Relaxed structures from a DFT study of BiPh3 adsorbed on bare Cu(111)

They can include metastable forms and reference structures, such as a clean host or a free molecule. Learned potentials proposed many of the starting structures, and made any amorphous part.

A slab (BiC18Cu108H15), relaxed in r2SCAN+rVV10 with the first 54 atoms held:
142
Lattice="13.0813 0 0 -6.5407 11.3288 0 0 0 30" pbc="T T F"
Cu 2.907 0 5
Cu 7.267 0 5
Cu 11.628 0 5
Cu 0.727 1.259 5
Cu 5.087 1.259 5
Cu 9.448 1.259 5
Cu -1.454 2.518 5
Cu 2.907 2.518 5
Cu 7.267 2.518 5
Cu 0.727 3.776 5
Cu 5.087 3.776 5
Cu 9.448 3.776 5
Cu -1.454 5.035 5
Cu 2.907 5.035 5
Cu 7.267 5.035 5
Cu -3.634 6.294 5
Cu 0.727 6.294 5
Cu 5.087 6.294 5
Cu -1.454 7.553 5
Cu 2.907 7.553 5
Cu 7.267 7.553 5
Cu -3.634 8.811 5
Cu 0.727 8.811 5
Cu 5.087 8.811 5
Cu -5.814 10.07 5
Cu -1.454 10.07 5
Cu 2.907 10.07 5
Cu 1.454 0 7.056
Cu 5.814 0 7.056
Cu 10.174 0 7.056
Cu -0.727 1.259 7.056
Cu 3.634 1.259 7.056
Cu 7.994 1.259 7.056
Cu 1.454 2.518 7.056
Cu 5.814 2.518 7.056
Cu 10.174 2.518 7.056
Cu -0.727 3.776 7.056
Cu 3.634 3.776 7.056
Cu 7.994 3.776 7.056
Cu -2.907 5.035 7.056
Cu 1.454 5.035 7.056
Cu 5.814 5.035 7.056
Cu -0.727 6.294 7.056
Cu 3.634 6.294 7.056
Cu 7.994 6.294 7.056
Cu -2.907 7.553 7.056
Cu 1.454 7.553 7.056
Cu 5.814 7.553 7.056
Cu -5.087 8.811 7.056
Cu -0.727 8.811 7.056
Cu 3.634 8.811 7.056
Cu -2.907 10.07 7.056
Cu 1.454 10.07 7.056
Cu 5.814 10.07 7.056
Cu 6.532 1.241 9.075
Cu 10.889 1.242 9.098
Cu 2.176 1.258 9.102
Cu -0.009 2.525 9.133
Cu 4.336 2.502 9.096
Cu 8.732 2.509 9.136
Cu 2.169 3.761 9.128
Cu 6.54 3.774 9.08
Cu 10.884 3.766 9.111
Cu 0.008 4.997 9.109
Cu 4.336 5.02 9.107
Cu -2.188 6.282 9.096
Cu 2.177 6.263 9.101
Cu 6.546 6.269 9.111
Cu -0.004 7.541 9.069
Cu 4.358 7.541 9.079
Cu 8.72 7.53 9.113
Cu -2.188 8.799 9.085
Cu 2.173 8.803 9.092
Cu 6.542 8.793 9.092
Cu -4.372 10.059 9.081
Cu -0.006 10.059 9.099
Cu 4.351 10.057 9.091
Cu -2.19 11.31 9.085
Cu 2.181 11.328 9.141
Cu 6.533 11.317 9.072
Cu 8.721 5.018 9.178
Cu 0.701 1.194 11.088
Cu 5.057 1.232 11.112
Cu 7.217 2.484 11.067
Cu 11.62 2.487 11.147
Cu 5.07 3.744 11.088
Cu -1.433 5.035 11.093
Cu 0.696 6.325 11.079
Cu 5.058 6.286 11.11
Cu 2.906 7.539 11.098
Cu 7.259 7.54 11.142
Cu -1.436 7.576 11.111
Cu -3.631 8.828 11.115
Cu 0.72 8.804 11.124
Cu 5.096 8.776 11.114
Cu 2.925 10.023 11.142
Cu 7.266 10.041 11.131
Cu -1.473 10.058 11.132
Cu -3.643 11.299 11.116
Cu 0.678 11.317 11.139
Cu 5.107 11.286 11.1
Cu 9.431 1.219 11.227
Cu 2.913 2.489 11.182
Cu 2.912 5.024 11.198
Cu 7.2 5 11.192
Cu -3.587 6.331 11.184
Cu 0.711 3.764 11.303
Cu 9.427 3.773 11.258
C 1.841 3.804 12.94
H 1.973 1.65 13.244
H 1.816 5.958 13.261
C 2.363 2.623 13.54
C 9.12 4.323 13.454
C 7.708 4.354 13.528
C 9.802 5.562 13.544
Bi 10.54 2.502 13.602
H 7.135 3.436 13.555
C 2.274 5.014 13.553
H -2.192 5.579 13.578
C 9.138 0.667 13.662
C 7.014 5.568 13.668
C 7.712 6.778 13.744
C 9.11 6.771 13.688
H 4.381 10.763 13.682
C 7.742 0.631 13.814
H 7.153 1.538 13.769
H 5.934 5.551 13.769
H -3.417 7.697 13.797
C 3.296 10.778 13.763
H 7.176 7.709 13.89
C 2.628 9.575 13.997
C 0.533 10.755 14.046
H 3.196 8.653 14.061
C 1.242 9.561 14.139
H -0.547 10.757 14.143
H 0.718 8.628 14.311
C 3.306 2.651 14.569
C 3.207 5.043 14.59
H 3.674 1.715 14.976
H 3.493 5.996 15.023
C 3.756 3.863 15.077
H 4.49 3.889 15.874

A slab (BiC18Cu108H15), relaxed in r2SCAN+rVV10 with the first 54 atoms held:
142
Lattice="13.0813 0 0 -6.5407 11.3288 0 0 0 30" pbc="T T F"
Cu 2.907 0 5
Cu 7.267 0 5
Cu 11.628 0 5
Cu 0.727 1.259 5
Cu 5.087 1.259 5
Cu 9.448 1.259 5
Cu -1.454 2.518 5
Cu 2.907 2.518 5
Cu 7.267 2.518 5
Cu 0.727 3.776 5
Cu 5.087 3.776 5
Cu 9.448 3.776 5
Cu -1.454 5.035 5
Cu 2.907 5.035 5
Cu 7.267 5.035 5
Cu -3.634 6.294 5
Cu 0.727 6.294 5
Cu 5.087 6.294 5
Cu -1.454 7.553 5
Cu 2.907 7.553 5
Cu 7.267 7.553 5
Cu -3.634 8.811 5
Cu 0.727 8.811 5
Cu 5.087 8.811 5
Cu -5.814 10.07 5
Cu -1.454 10.07 5
Cu 2.907 10.07 5
Cu 1.454 0 7.056
Cu 5.814 0 7.056
Cu 10.174 0 7.056
Cu -0.727 1.259 7.056
Cu 3.634 1.259 7.056
Cu 7.994 1.259 7.056
Cu 1.454 2.518 7.056
Cu 5.814 2.518 7.056
Cu 10.174 2.518 7.056
Cu -0.727 3.776 7.056
Cu 3.634 3.776 7.056
Cu 7.994 3.776 7.056
Cu -2.907 5.035 7.056
Cu 1.454 5.035 7.056
Cu 5.814 5.035 7.056
Cu -0.727 6.294 7.056
Cu 3.634 6.294 7.056
Cu 7.994 6.294 7.056
Cu -2.907 7.553 7.056
Cu 1.454 7.553 7.056
Cu 5.814 7.553 7.056
Cu -5.087 8.811 7.056
Cu -0.727 8.811 7.056
Cu 3.634 8.811 7.056
Cu -2.907 10.07 7.056
Cu 1.454 10.07 7.056
Cu 5.814 10.07 7.056
Cu 2.174 1.245 9.101
Cu 6.527 1.24 9.1
Cu 10.893 1.246 9.1
Cu -0.001 2.505 9.096
Cu 4.351 2.5 9.097
Cu 8.708 2.502 9.099
Cu 2.178 3.762 9.1
Cu 6.534 3.765 9.098
Cu 10.899 3.766 9.095
Cu -0.001 5.022 9.102
Cu 4.354 5.024 9.101
Cu 8.71 5.026 9.086
Cu -2.184 6.28 9.11
Cu 2.177 6.282 9.099
Cu 6.535 6.276 9.11
Cu -0.005 7.538 9.101
Cu 4.353 7.543 9.098
Cu 8.71 7.542 9.101
Cu -2.189 8.797 9.102
Cu 2.172 8.799 9.1
Cu 6.529 8.804 9.096
Cu -4.37 10.058 9.101
Cu -0.011 10.053 9.099
Cu 4.351 10.059 9.101
Cu -2.19 11.312 9.099
Cu 2.17 11.315 9.11
Cu 6.535 11.318 9.098
Cu 0.717 1.239 11.142
Cu 5.067 1.236 11.144
Cu 9.446 1.234 11.149
Cu 2.892 2.496 11.144
Cu 7.241 2.479 11.122
Cu 11.63 2.498 11.13
Cu 0.723 3.755 11.141
Cu 5.057 3.753 11.131
Cu 9.457 3.753 11.093
Cu -1.453 5.016 11.147
Cu 2.89 5.017 11.141
Cu 7.244 5.019 11.143
Cu 0.723 6.277 11.14
Cu 5.065 6.281 11.138
Cu 9.443 6.299 11.122
Cu -1.452 7.548 11.145
Cu 2.894 7.535 11.145
Cu 7.249 7.548 11.136
Cu -3.645 8.803 11.142
Cu 0.72 8.795 11.14
Cu 5.073 8.795 11.142
Cu 2.897 10.047 11.144
Cu -1.467 10.056 11.141
Cu 7.257 10.055 11.143
Cu -3.645 11.31 11.145
Cu 0.706 11.3 11.144
Cu 5.085 11.306 11.133
Bi 8.04 4.414 13.61
H 4.952 5.255 13.638
H 10.453 2.137 13.933
H -1.75 4.103 14.14
C 9.537 1.606 14.171
H 3.994 11.033 14.224
C 9.587 0.222 14.328
C 8.324 2.28 14.304
C -1.959 5.161 14.259
C 9.814 5.64 14.289
H 0.126 5.67 14.321
C -0.89 6.049 14.36
C -3.502 7.008 14.417
H 8.566 7.399 14.423
C -1.125 7.416 14.473
C -2.43 7.895 14.511
H -0.291 8.107 14.514
C 7.16 1.565 14.577
H -2.621 8.96 14.586
C 1.881 10.837 14.591
C 7.211 0.18 14.719
H 6.204 2.074 14.663
C 5.23 5.393 14.683
H 1.921 9.758 14.681
H -0.243 10.957 14.912
C 6.52 5.121 15.117
H 3.273 6.068 15.242
C 4.279 5.854 15.587
C 6.874 5.306 16.449
H 7.884 5.101 16.791
C 4.625 6.042 16.92
C 5.919 5.768 17.35
H 3.887 6.404 17.626
H 6.189 5.916 18.39

A slab (BiC18Cu108H15), relaxed in r2SCAN+rVV10 with the first 54 atoms held:
142
Lattice="13.0813 0 0 -6.5407 11.3288 0 0 0 30" pbc="T T F"
Cu 2.907 0 5
Cu 7.267 0 5
Cu 11.628 0 5
Cu 0.727 1.259 5
Cu 5.087 1.259 5
Cu 9.448 1.259 5
Cu -1.454 2.518 5
Cu 2.907 2.518 5
Cu 7.267 2.518 5
Cu 0.727 3.776 5
Cu 5.087 3.776 5
Cu 9.448 3.776 5
Cu -1.454 5.035 5
Cu 2.907 5.035 5
Cu 7.267 5.035 5
Cu -3.634 6.294 5
Cu 0.727 6.294 5
Cu 5.087 6.294 5
Cu -1.454 7.553 5
Cu 2.907 7.553 5
Cu 7.267 7.553 5
Cu -3.634 8.811 5
Cu 0.727 8.811 5
Cu 5.087 8.811 5
Cu -5.814 10.07 5
Cu -1.454 10.07 5
Cu 2.907 10.07 5
Cu 1.454 0 7.056
Cu 5.814 0 7.056
Cu 10.174 0 7.056
Cu -0.727 1.259 7.056
Cu 3.634 1.259 7.056
Cu 7.994 1.259 7.056
Cu 1.454 2.518 7.056
Cu 5.814 2.518 7.056
Cu 10.174 2.518 7.056
Cu -0.727 3.776 7.056
Cu 3.634 3.776 7.056
Cu 7.994 3.776 7.056
Cu -2.907 5.035 7.056
Cu 1.454 5.035 7.056
Cu 5.814 5.035 7.056
Cu -0.727 6.294 7.056
Cu 3.634 6.294 7.056
Cu 7.994 6.294 7.056
Cu -2.907 7.553 7.056
Cu 1.454 7.553 7.056
Cu 5.814 7.553 7.056
Cu -5.087 8.811 7.056
Cu -0.727 8.811 7.056
Cu 3.634 8.811 7.056
Cu -2.907 10.07 7.056
Cu 1.454 10.07 7.056
Cu 5.814 10.07 7.056
Cu 13.08 0 9.091
Cu 2.183 1.239 9.106
Cu 6.514 1.248 9.102
Cu 10.898 1.244 9.093
Cu -0.003 2.511 9.085
Cu 4.359 2.495 9.117
Cu 8.703 2.493 9.082
Cu 2.178 3.764 9.086
Cu 10.899 3.761 9.074
Cu 0.003 5.042 9.105
Cu 4.356 5.016 9.09
Cu 8.706 5.014 9.097
Cu -2.212 6.278 9.132
Cu 2.16 6.289 9.107
Cu 6.54 6.261 9.111
Cu 4.359 7.54 9.082
Cu 8.716 7.525 9.092
Cu -2.181 8.796 9.112
Cu 2.167 8.802 9.103
Cu 6.536 8.8 9.079
Cu -0.019 10.049 9.133
Cu -4.37 10.07 9.072
Cu 4.364 10.063 9.078
Cu -2.177 11.3 9.125
Cu 2.175 11.314 9.079
Cu 6.547 3.788 9.151
Cu -0.012 7.547 9.175
Cu 7.296 0.032 11.095
Cu 0.718 1.249 11.135
Cu 9.458 1.241 11.135
Cu 2.888 2.509 11.119
Cu 7.27 2.497 11.132
Cu 11.64 2.486 11.128
Cu 0.728 3.745 11.125
Cu 9.467 3.705 11.063
Cu -1.455 4.975 11.093
Cu 2.905 5.01 11.115
Cu 5.059 6.273 11.114
Cu 2.929 7.535 11.108
Cu 7.209 7.586 11.079
Cu -3.712 8.811 11.071
Cu 5.066 8.806 11.122
Cu 2.952 10.09 11.101
Cu 7.224 10.078 11.116
Cu 5.087 11.326 11.14
Cu 5.081 1.23 11.195
Cu 5.082 3.766 11.15
Cu 9.357 6.249 11.209
Cu 0.735 6.261 11.213
Cu -1.551 7.49 11.172
Cu 0.795 8.857 11.194
Cu -1.461 10.012 11.23
Cu -3.663 11.31 11.154
Cu 7.273 5.021 11.32
C 8.257 5.711 12.992
H 6.993 7.472 13.236
H 9.544 3.981 13.29
C -1.118 9.091 13.281
C 0.294 9.279 13.345
C -1.602 7.752 13.367
H 0.704 10.278 13.44
C -0.717 6.658 13.479
C 0.673 6.862 13.504
H -2.661 7.569 13.529
C 1.172 8.181 13.457
H 3.166 2.43 13.569
H -1.124 5.666 13.646
H 2.231 8.363 13.614
Bi -2.802 10.666 13.625
C 9.118 4.877 13.745
H 1.341 6.039 13.727
C 7.713 6.803 13.714
C 4.194 2.441 13.932
C 4.915 1.248 14.051
H 4.192 4.576 14.184
C 4.765 3.661 14.292
C 6.209 1.3 14.57
H 6.782 0.393 14.725
C 6.066 3.701 14.78
C 6.783 2.518 14.919
H 6.52 4.647 15.047
C 8.029 7.066 15.042
C 9.442 5.13 15.075
H 7.797 2.544 15.303
H 7.582 7.92 15.539
H 10.113 4.457 15.599
C 8.907 6.233 15.729
H 9.161 6.436 16.763

A slab (BiC18Cu108H15), relaxed in r2SCAN+rVV10 with the first 54 atoms held:
142
Lattice="13.0813 0 0 -6.5407 11.3288 0 0 0 30" pbc="T T F"
Cu 2.907 0 5
Cu 7.267 0 5
Cu 11.628 0 5
Cu 0.727 1.259 5
Cu 5.087 1.259 5
Cu 9.448 1.259 5
Cu -1.454 2.518 5
Cu 2.907 2.518 5
Cu 7.267 2.518 5
Cu 0.727 3.776 5
Cu 5.087 3.776 5
Cu 9.448 3.776 5
Cu -1.454 5.035 5
Cu 2.907 5.035 5
Cu 7.267 5.035 5
Cu -3.634 6.294 5
Cu 0.727 6.294 5
Cu 5.087 6.294 5
Cu -1.454 7.553 5
Cu 2.907 7.553 5
Cu 7.267 7.553 5
Cu -3.634 8.811 5
Cu 0.727 8.811 5
Cu 5.087 8.811 5
Cu -5.814 10.07 5
Cu -1.454 10.07 5
Cu 2.907 10.07 5
Cu 1.454 0 7.056
Cu 5.814 0 7.056
Cu 10.174 0 7.056
Cu -0.727 1.259 7.056
Cu 3.634 1.259 7.056
Cu 7.994 1.259 7.056
Cu 1.454 2.518 7.056
Cu 5.814 2.518 7.056
Cu 10.174 2.518 7.056
Cu -0.727 3.776 7.056
Cu 3.634 3.776 7.056
Cu 7.994 3.776 7.056
Cu -2.907 5.035 7.056
Cu 1.454 5.035 7.056
Cu 5.814 5.035 7.056
Cu -0.727 6.294 7.056
Cu 3.634 6.294 7.056
Cu 7.994 6.294 7.056
Cu -2.907 7.553 7.056
Cu 1.454 7.553 7.056
Cu 5.814 7.553 7.056
Cu -5.087 8.811 7.056
Cu -0.727 8.811 7.056
Cu 3.634 8.811 7.056
Cu -2.907 10.07 7.056
Cu 1.454 10.07 7.056
Cu 5.814 10.07 7.056
Cu 2.171 1.248 9.101
Cu 6.533 1.247 9.098
Cu 10.892 1.239 9.097
Cu -0.005 2.507 9.107
Cu 4.356 2.506 9.098
Cu 8.713 2.501 9.102
Cu 2.169 3.761 9.105
Cu 6.538 3.762 9.1
Cu 10.892 3.757 9.095
Cu -0.004 5.017 9.104
Cu 4.359 5.021 9.094
Cu 8.713 5.019 9.097
Cu -2.189 6.286 9.098
Cu 2.172 6.279 9.102
Cu 6.535 6.279 9.1
Cu -0.012 7.544 9.119
Cu 4.356 7.538 9.098
Cu 8.711 7.54 9.098
Cu -2.189 8.799 9.104
Cu 2.174 8.797 9.101
Cu 6.533 8.797 9.1
Cu -4.371 10.06 9.097
Cu -0.007 10.058 9.101
Cu 4.353 10.051 9.095
Cu -2.189 11.318 9.099
Cu 2.173 11.313 9.096
Cu 6.531 11.311 9.094
Cu 0.719 1.217 11.131
Cu 5.083 1.236 11.143
Cu 9.432 1.235 11.143
Cu 2.914 2.481 11.134
Cu 7.257 2.499 11.146
Cu 11.603 2.486 11.129
Cu 5.084 3.753 11.135
Cu 9.427 3.755 11.142
Cu -1.489 5.011 11.108
Cu 2.916 5.018 11.124
Cu 7.253 5.014 11.144
Cu 0.725 6.287 11.131
Cu 5.081 6.275 11.142
Cu 9.419 6.272 11.133
Cu 2.908 7.537 11.136
Cu 7.252 7.532 11.142
Cu -3.658 8.793 11.132
Cu 0.73 8.815 11.145
Cu 5.076 8.791 11.143
Cu 7.253 10.045 11.142
Cu -1.465 10.056 11.132
Cu 2.907 10.058 11.138
Cu -3.642 11.302 11.141
Cu 0.722 11.32 11.135
Cu 5.076 11.301 11.132
Cu 0.723 3.739 11.154
Cu -1.482 7.535 11.156
H 11.824 1.636 13.61
Bi 0.618 4.192 13.736
H 3.774 4.647 13.677
H -1.988 6.127 13.977
C -1.163 6.831 14.046
C 0.158 6.376 14.091
C -1.436 8.198 14.104
H -2.464 8.544 14.081
H 2.233 6.96 14.222
C 1.201 7.296 14.187
C 0.927 8.664 14.235
C -0.389 9.115 14.192
H -0.602 10.178 14.223
H 1.744 9.374 14.299
C 11.398 2.175 14.456
H 9.792 0.77 14.68
C 3.619 4.315 14.704
C -1.103 3.351 14.917
C 10.248 1.677 15.062
C 2.347 4 15.168
H 5.707 4.441 15.18
C 4.717 4.195 15.549
C -1.659 4.027 15.999
C 9.686 2.356 16.136
H -1.22 4.951 16.361
C 2.163 3.553 16.472
H 8.785 1.977 16.605
C 10.275 3.523 16.609
H 1.174 3.293 16.837
C 4.538 3.752 16.854
C 3.265 3.431 17.314
H 9.837 4.053 17.447
H 5.391 3.652 17.515
H 3.127 3.079 18.331

The free adsorbate (BiC18H15), relaxed in r2SCAN+rVV10:
34
BiC18H15
Bi -0.473 0.36 -1.902
C 2.22 0.512 -0.132
C 3.314 1.123 0.474
C 3.533 2.486 0.313
C 2.657 3.239 -0.459
C 1.566 2.627 -1.069
C 1.337 1.261 -0.906
H 2.057 -0.551 0.008
H 3.996 0.531 1.075
H 4.384 2.959 0.786
H 2.822 4.303 -0.589
H 0.892 3.231 -1.669
C -1.39 1.383 1.016
C -2.283 1.669 2.044
C -3.644 1.451 1.87
C -4.114 0.949 0.662
C -3.222 0.666 -0.367
C -1.854 0.878 -0.197
H -0.329 1.555 1.166
H -1.913 2.062 2.985
H -4.338 1.674 2.672
H -5.175 0.778 0.52
H -3.606 0.276 -1.305
C -0.513 -2.18 0.085
C -0.197 -3.465 0.518
C 0.589 -4.296 -0.271
C 1.059 -3.842 -1.498
C 0.739 -2.56 -1.932
C -0.044 -1.718 -1.143
H -1.124 -1.54 0.712
H -0.566 -3.816 1.475
H 0.835 -5.295 0.069
H 1.672 -4.486 -2.118
H 1.114 -2.222 -2.894

A slab (BiC18Cu108H15), relaxed in rev-vdW-DF2 with the first 54 atoms held:
142
Lattice="13.2553 0 0 -6.6277 11.4794 0 0 0 30.399" pbc="T T F"
Cu 2.946 0 5.066
Cu 7.364 0 5.066
Cu 11.783 0 5.066
Cu 0.737 1.276 5.066
Cu 5.155 1.276 5.066
Cu 9.574 1.276 5.066
Cu -1.473 2.551 5.066
Cu 2.946 2.551 5.066
Cu 7.364 2.551 5.066
Cu 0.737 3.826 5.066
Cu 5.155 3.826 5.066
Cu 9.574 3.826 5.066
Cu -1.473 5.102 5.066
Cu 2.946 5.102 5.066
Cu 7.364 5.102 5.066
Cu -3.682 6.378 5.066
Cu 0.737 6.378 5.066
Cu 5.155 6.378 5.066
Cu -1.473 7.654 5.066
Cu 2.946 7.654 5.066
Cu 7.364 7.654 5.066
Cu -3.682 8.928 5.066
Cu 0.737 8.928 5.066
Cu 5.155 8.928 5.066
Cu -5.891 10.204 5.066
Cu -1.473 10.204 5.066
Cu 2.946 10.204 5.066
Cu 1.473 0 7.15
Cu 5.891 0 7.15
Cu 10.309 0 7.15
Cu -0.737 1.276 7.15
Cu 3.682 1.276 7.15
Cu 8.1 1.276 7.15
Cu 1.473 2.551 7.15
Cu 5.891 2.551 7.15
Cu 10.309 2.551 7.15
Cu -0.737 3.826 7.15
Cu 3.682 3.826 7.15
Cu 8.1 3.826 7.15
Cu -2.946 5.102 7.15
Cu 1.473 5.102 7.15
Cu 5.891 5.102 7.15
Cu -0.737 6.378 7.15
Cu 3.682 6.378 7.15
Cu 8.1 6.378 7.15
Cu -2.946 7.654 7.15
Cu 1.473 7.654 7.15
Cu 5.891 7.654 7.15
Cu -5.155 8.928 7.15
Cu -0.737 8.928 7.15
Cu 3.682 8.928 7.15
Cu -2.946 10.204 7.15
Cu 1.473 10.204 7.15
Cu 5.891 10.204 7.15
Cu 2.2 1.257 9.221
Cu 6.612 1.252 9.22
Cu 11.036 1.258 9.218
Cu -0.007 2.534 9.219
Cu 4.407 2.529 9.217
Cu 8.822 2.534 9.215
Cu 2.203 3.808 9.219
Cu 6.618 3.813 9.221
Cu 11.042 3.811 9.213
Cu -0.004 5.085 9.22
Cu 4.409 5.085 9.218
Cu 8.825 5.088 9.209
Cu -2.214 6.359 9.225
Cu 2.202 6.361 9.22
Cu 6.62 6.359 9.225
Cu -0.009 7.635 9.221
Cu 4.407 7.641 9.217
Cu 8.825 7.638 9.22
Cu -2.22 8.911 9.222
Cu 2.198 8.911 9.218
Cu 6.613 8.918 9.216
Cu -4.43 10.188 9.22
Cu -0.013 10.183 9.22
Cu 4.407 10.19 9.219
Cu -2.222 11.46 9.22
Cu 2.196 11.461 9.221
Cu 6.618 11.464 9.22
Cu 0.722 1.25 11.292
Cu 5.135 1.246 11.297
Cu 9.56 1.245 11.285
Cu 2.928 2.522 11.295
Cu 7.341 2.508 11.27
Cu 11.773 2.52 11.288
Cu 0.726 3.798 11.291
Cu 5.124 3.797 11.283
Cu 9.575 3.792 11.251
Cu -1.478 5.071 11.291
Cu 2.925 5.076 11.292
Cu 7.34 5.084 11.283
Cu 0.724 6.352 11.293
Cu 5.127 6.358 11.277
Cu 9.571 6.372 11.27
Cu -1.479 7.636 11.296
Cu 2.926 7.629 11.294
Cu 7.346 7.645 11.283
Cu -3.697 8.912 11.292
Cu 0.723 8.903 11.292
Cu 5.136 8.907 11.292
Cu -1.489 10.181 11.295
Cu 2.932 10.175 11.289
Cu 7.348 10.184 11.294
Cu 0.718 11.442 11.294
Cu -3.698 11.454 11.295
Cu 5.139 11.453 11.291
H 4.991 5.927 13.838
Bi 7.99 4.779 13.857
H 9.847 2 14.129
C 8.848 1.701 14.46
H -2.126 3.811 14.507
C 7.826 2.641 14.626
C -2.106 4.9 14.598
C 9.97 5.651 14.562
H -4.139 7.649 14.618
H 2.767 11.094 14.557
C 8.593 0.345 14.694
C -0.872 5.544 14.736
C -3.227 7.046 14.662
H 0.047 4.953 14.75
C -0.814 6.937 14.825
C -1.991 7.687 14.796
C 5.3 6.135 14.871
H 0.153 7.438 14.9
H -1.951 8.777 14.852
C 6.549 2.224 15.015
H 5.738 2.948 15.136
C 0.687 11.407 15.071
C 6.295 0.867 15.236
H 0.484 10.345 15.226
C 6.575 5.793 15.318
H 3.402 7.024 15.382
H 5.292 0.545 15.524
C 4.399 6.755 15.741
C 6.963 6.068 16.631
H 7.964 5.808 16.986
C 4.78 7.031 17.054
C 6.06 6.689 17.498
H 4.08 7.515 17.736
H 6.359 6.907 18.525

A slab (BiC18Cu108H15), relaxed in vdW-DF2 with the first 54 atoms held:
142
Lattice="13.7917 0 0 -6.8958 11.9439 0 0 0 31.629" pbc="T T F"
Cu 3.065 0 5.271
Cu 7.662 0 5.271
Cu 12.259 0 5.271
Cu 0.766 1.327 5.271
Cu 5.363 1.327 5.271
Cu 9.961 1.327 5.271
Cu -1.533 2.655 5.271
Cu 3.065 2.655 5.271
Cu 7.662 2.655 5.271
Cu 0.767 3.981 5.271
Cu 5.363 3.981 5.271
Cu 9.961 3.981 5.271
Cu -1.533 5.308 5.271
Cu 3.065 5.308 5.271
Cu 7.662 5.308 5.271
Cu -3.831 6.636 5.271
Cu 0.766 6.636 5.271
Cu 5.363 6.636 5.271
Cu -1.533 7.963 5.271
Cu 3.065 7.963 5.271
Cu 7.662 7.963 5.271
Cu -3.831 9.289 5.271
Cu 0.767 9.289 5.271
Cu 5.363 9.289 5.271
Cu -6.13 10.617 5.271
Cu -1.533 10.617 5.271
Cu 3.065 10.617 5.271
Cu 1.533 0 7.439
Cu 6.13 0 7.439
Cu 10.726 0 7.439
Cu -0.766 1.327 7.439
Cu 3.831 1.327 7.439
Cu 8.428 1.327 7.439
Cu 1.533 2.655 7.439
Cu 6.13 2.655 7.439
Cu 10.726 2.655 7.439
Cu -0.766 3.981 7.439
Cu 3.831 3.981 7.439
Cu 8.428 3.981 7.439
Cu -3.065 5.308 7.439
Cu 1.533 5.308 7.439
Cu 6.13 5.308 7.439
Cu -0.767 6.636 7.439
Cu 3.831 6.636 7.439
Cu 8.428 6.636 7.439
Cu -3.065 7.963 7.439
Cu 1.533 7.963 7.439
Cu 6.13 7.963 7.439
Cu -5.363 9.289 7.439
Cu -0.767 9.289 7.439
Cu 3.831 9.289 7.439
Cu -3.065 10.617 7.439
Cu 1.533 10.617 7.439
Cu 6.13 10.617 7.439
Cu 2.282 1.296 9.593
Cu 6.872 1.289 9.583
Cu 11.479 1.298 9.586
Cu -0.013 2.625 9.59
Cu 4.578 2.618 9.584
Cu 9.176 2.623 9.577
Cu 2.285 3.951 9.591
Cu 6.879 3.959 9.596
Cu 11.486 3.954 9.578
Cu -0.009 5.28 9.591
Cu 4.579 5.28 9.586
Cu 9.169 5.281 9.594
Cu -2.308 6.607 9.587
Cu 2.284 6.607 9.591
Cu 6.881 6.602 9.6
Cu -0.014 7.934 9.593
Cu 4.578 7.94 9.584
Cu 9.177 7.938 9.585
Cu -2.316 9.259 9.594
Cu 2.281 9.261 9.591
Cu 6.875 9.267 9.585
Cu -4.616 10.588 9.591
Cu -0.019 10.583 9.593
Cu 4.579 10.591 9.591
Cu -2.318 11.91 9.592
Cu 2.279 11.912 9.59
Cu 6.879 11.916 9.592
Cu 9.943 1.278 11.738
Cu 7.636 2.584 11.708
Cu 5.314 3.929 11.73
Cu 9.957 3.924 11.705
Cu -1.548 5.26 11.747
Cu 5.317 6.601 11.731
Cu 9.952 6.61 11.717
Cu 7.636 7.939 11.735
Cu 0.742 1.283 11.753
Cu 5.333 1.279 11.755
Cu 3.035 2.607 11.758
Cu 12.241 2.606 11.752
Cu 0.744 3.937 11.756
Cu 3.033 5.266 11.757
Cu 7.627 5.269 11.771
Cu 0.743 6.592 11.759
Cu -1.55 7.923 11.759
Cu 3.034 7.923 11.757
Cu 0.741 9.245 11.76
Cu 5.334 9.249 11.753
Cu -3.855 9.252 11.755
Cu -1.558 10.572 11.762
Cu 3.04 10.572 11.757
Cu 7.636 10.577 11.756
Cu -3.857 11.899 11.759
Cu 0.739 11.889 11.757
Cu 5.337 11.899 11.756
Bi 7.852 5.027 14.646
H 5.008 6.601 14.701
H 9.392 2.041 14.751
C 8.437 1.843 15.226
H -4.332 7.755 15.314
H 1.909 11.664 15.311
H 10.843 3.661 15.446
C 9.978 5.648 15.366
C -3.536 7.024 15.413
C 8.103 0.516 15.535
C 7.537 2.882 15.506
C 11.029 4.728 15.483
C -1.444 5.18 15.642
C -2.217 7.474 15.576
H -2.013 8.539 15.601
H -0.636 4.462 15.721
C -1.17 6.552 15.682
C 5.349 6.762 15.719
H -0.149 6.899 15.786
C 6.862 0.221 16.111
C 6.297 2.583 16.09
C 6.569 6.234 16.162
H 3.612 7.929 16.239
H 5.584 3.37 16.308
H -0.298 11.138 16.334
C 5.961 1.255 16.39
C 4.553 7.519 16.591
H 4.996 1.033 16.83
C 6.996 6.465 17.477
H 7.941 6.069 17.83
C 4.978 7.748 17.903
C 6.198 7.222 18.346
H 4.367 8.336 18.577
H 6.53 7.401 19.361

The free adsorbate (BiC18H15), relaxed in rev-vdW-DF2:
34
BiC18H15
Bi -1.735 -0.354 -0.958
C 1.323 0.346 -1.785
C 2.353 1.075 -2.386
C 2.062 2.216 -3.134
C 0.737 2.627 -3.284
C -0.292 1.896 -2.687
C -0.006 0.753 -1.93
H 1.566 -0.543 -1.198
H 3.389 0.749 -2.266
H 2.867 2.785 -3.601
H 0.503 3.519 -3.869
H -1.325 2.233 -2.816
C -0.622 1.795 1.202
C -0.586 2.496 2.41
C -1.551 2.258 3.389
C -2.558 1.32 3.157
C -2.596 0.623 1.947
C -1.627 0.852 0.963
H 0.144 1.988 0.446
H 0.203 3.23 2.587
H -1.521 2.805 4.333
H -3.316 1.13 3.919
H -3.392 -0.109 1.783
C -0.201 -3.143 -0.977
C 0.623 -4.185 -0.546
C 1.233 -4.119 0.707
C 1.018 -3.009 1.525
C 0.197 -1.964 1.092
C -0.416 -2.024 -0.164
H -0.67 -3.212 -1.963
H 0.787 -5.051 -1.19
H 1.876 -4.933 1.046
H 1.493 -2.953 2.507
H 0.041 -1.099 1.74
